Relaxed structures: P63/mmc MnSb(10-10) on Fm-3m CaS(100)

2 cells of MnSb(10-10) on 3 of CaS(100), with [1-210] along [011]; the film is strained by +4.6% and −2.5% in the plane and −1.1% along its normal. The learned potential PET-MAD placed the film on the substrate, for up to three pairs of terminations. DFT then relaxed up to 6 Å on each side of the interface, with the rest of the substrate held and the rest of the film rigid, and the same atoms of each slab alone.

The interface (21 Ca, 16 Mn, 21 S and 16 Sb atoms), relaxed in r2SCAN+rVV10:
74
Lattice="4.0193 0 0 0 12.0579 0 0 0 46.08" pbc="T T F"
S 2.013 2.008 6.606
S 2.013 6.027 6.606
S 2.013 10.046 6.606
Ca 0.003 4.017 6.688
Ca 0.003 8.036 6.688
Ca 0.003 12.055 6.688
Ca 2.012 2.009 9.446
Ca 2.012 6.028 9.446
Ca 2.012 10.047 9.446
S 0.001 -0.001 9.481
S 0.001 4.019 9.481
S 0.001 8.038 9.481
Ca 0 0 12.304
S 2.01 2.01 12.304
Ca 0 4.019 12.304
S 2.01 6.029 12.304
Ca 0 8.039 12.304
S 2.01 10.048 12.304
S 0 0 15.146
Ca 2.01 2.01 15.146
S 0 4.019 15.146
Ca 2.01 6.029 15.146
S 0 8.039 15.146
Ca 2.01 10.048 15.146
Ca 0 0 17.988
S 2.01 2.01 17.988
Ca 0 4.019 17.988
S 2.01 6.029 17.988
Ca 0 8.039 17.988
S 2.01 10.048 17.988
S 0.001 0 20.806
Ca 2.011 2.009 20.777
S 0.001 4.018 20.805
Ca 2.011 6.036 20.835
S 0.001 8.038 20.848
Ca 2.011 10.04 20.836
S 2.013 2.01 23.581
Ca 0.002 4.034 23.59
Ca 0.002 12.043 23.592
S 2.012 5.989 23.665
Ca 0.001 8.039 23.697
S 2.012 10.087 23.666
Sb 1.995 1.997 26.689
Sb 1.996 8.026 26.774
Mn 4.005 0.578 27.942
Mn 4.005 3.415 27.943
Mn 4.005 6.588 27.977
Mn 4.005 9.464 27.977
Sb 1.996 5.005 28.99
Sb 1.996 11.047 28.99
Sb 4.007 1.996 30.301
Sb 4.007 8.026 30.335
Mn 1.997 0.481 31.43
Mn 1.997 3.513 31.43
Mn 1.997 6.494 31.427
Mn 1.997 9.557 31.427
Sb 4.007 5.011 32.633
Sb 4.007 11.04 32.633
Sb 1.997 1.997 33.81
Sb 1.997 8.026 33.81
Mn 4.007 0.489 34.988
Mn 4.007 3.504 34.988
Mn 4.007 6.518 34.988
Mn 4.007 9.533 34.988
Sb 1.997 5.011 36.165
Sb 1.997 11.04 36.165
Sb 4.007 1.997 37.342
Sb 4.007 8.026 37.342
Mn 1.997 0.489 38.519
Mn 1.997 3.504 38.519
Mn 1.997 6.518 38.519
Mn 1.997 9.533 38.519
Sb 4.007 5.011 39.697
Sb 4.007 11.04 39.697

The strained slab of P63/mmc MnSb(10-10) alone (16 Mn and 16 Sb atoms), relaxed in r2SCAN+rVV10:
32
Lattice="4.0193 0 0 0 12.0579 0 0 0 26.88" pbc="T T F"
Sb 2.003 1.996 6.914
Sb 2.003 8.025 6.914
Mn 4.013 0.567 8.158
Mn 4.012 3.424 8.158
Mn 4.013 6.596 8.158
Mn 4.012 9.453 8.158
Sb 2.003 5.01 9.213
Sb 2.003 11.039 9.213
Sb 4.012 1.996 10.533
Sb 4.012 8.025 10.533
Mn 2.003 0.471 11.645
Mn 2.002 3.521 11.646
Mn 2.003 6.5 11.645
Mn 2.002 9.55 11.646
Sb 4.012 5.01 12.851
Sb 4.012 11.039 12.851
Sb 2.003 1.996 14.029
Sb 2.003 8.025 14.029
Mn 4.012 0.489 15.206
Mn 4.012 3.503 15.206
Mn 4.012 6.518 15.206
Mn 4.012 9.532 15.206
Sb 2.003 5.01 16.383
Sb 2.003 11.039 16.383
Sb 4.012 1.996 17.56
Sb 4.012 8.025 17.56
Mn 2.003 0.489 18.738
Mn 2.003 3.503 18.738
Mn 2.003 6.518 18.738
Mn 2.003 9.532 18.738
Sb 4.012 5.01 19.915
Sb 4.012 11.039 19.915
